Relaxed point defects in CaFe4As2S4O24 (Fddd)

Each is one defect in a periodic cell, named by the atoms that it adds and removes. Nearby atoms may have rearranged, and its site needn't be the most stable one. Unless it was free, the lattice is the bulk crystal's, which may come from another functional.

One O vacancy (As4Ca2Fe8O47S8), relaxed in r2SCAN+rVV10:
69
Lattice="8.3414 0 -5.9406 8.3414 0 5.9406 0 -8.433 5.9406" pbc="T T T"
O 7.661 -4.262 -1.089
O 12.54 -0.813 -1.061
O 10.162 -0.831 -0.576
O 7.477 -6.609 -0.498
O 10.919 -5.154 -0.473
S 7.372 -5.23 -0.001
Fe 4.173 -4.216 0.042
Fe 12.564 -4.185 0.022
S 11.495 -1.052 0.012
Fe 8.368 -0.001 0.02
O 4.956 -2.525 0.424
O 7.53 -1.692 0.379
O 11.562 -2.445 0.486
O 15.088 -0.895 0.456
O 6.036 -5.014 0.558
O 8.406 -4.983 1.069
O 11.77 -0.085 1.079
As 6.26 -2.106 1.375
Ca 10.455 -6.301 1.496
As 14.815 -2.191 1.699
O 8.399 -7.578 1.904
O 12.529 -5.013 1.929
O 3.354 -4.136 1.923
O 9.129 -0.108 1.911
O 6.017 -7.549 2.403
O 14.907 -4.962 2.441
O 6.714 -3.292 2.539
O 9.279 -2.467 2.498
O 3.203 -1.757 2.492
O 13.409 -1.693 2.55
O 5.803 -0.908 2.524
Fe 12.524 -8.422 2.982
S 7.351 -7.366 2.975
S 13.561 -5.229 3.004
Fe 8.352 -4.204 3.005
S 3.107 -3.144 2.98
S 9.397 -1.075 2.985
Fe 12.596 -0.083 2.967
O 3.442 -6.796 3.347
O 10.914 -7.487 3.448
O 13.509 -6.625 3.468
O 7.461 -5.984 3.487
O 9.998 -5.113 3.462
O 1.747 -3.341 3.543
O 10.732 -0.89 3.557
O 7.632 -8.366 4.022
O 4.149 -3.375 4.035
O 8.348 -0.829 4.045
O 13.272 -4.264 4.073
As 2.197 -6.409 4.366
Ca 6.248 -2.073 4.492
As 10.447 -6.31 4.617
O 4.981 -8.371 4.917
O 8.306 -3.388 4.914
O 10.662 -3.41 5.449
O 1.687 -7.561 5.522
O 5.127 -5.995 5.47
O 9.164 -6.724 5.596
O 11.743 -5.911 5.587
Fe 16.656 -8.422 5.944
S 5.24 -7.377 5.964
S 9.33 -3.154 5.995
O 5.783 -3.267 6.361
O 6.578 -7.559 6.549
O 9.259 -1.774 6.495
O 4.187 -7.601 7.037
O 8.98 -4.099 7.08
Fe 8.442 -4.409 8.961
O 9.227 -6.025 9.304
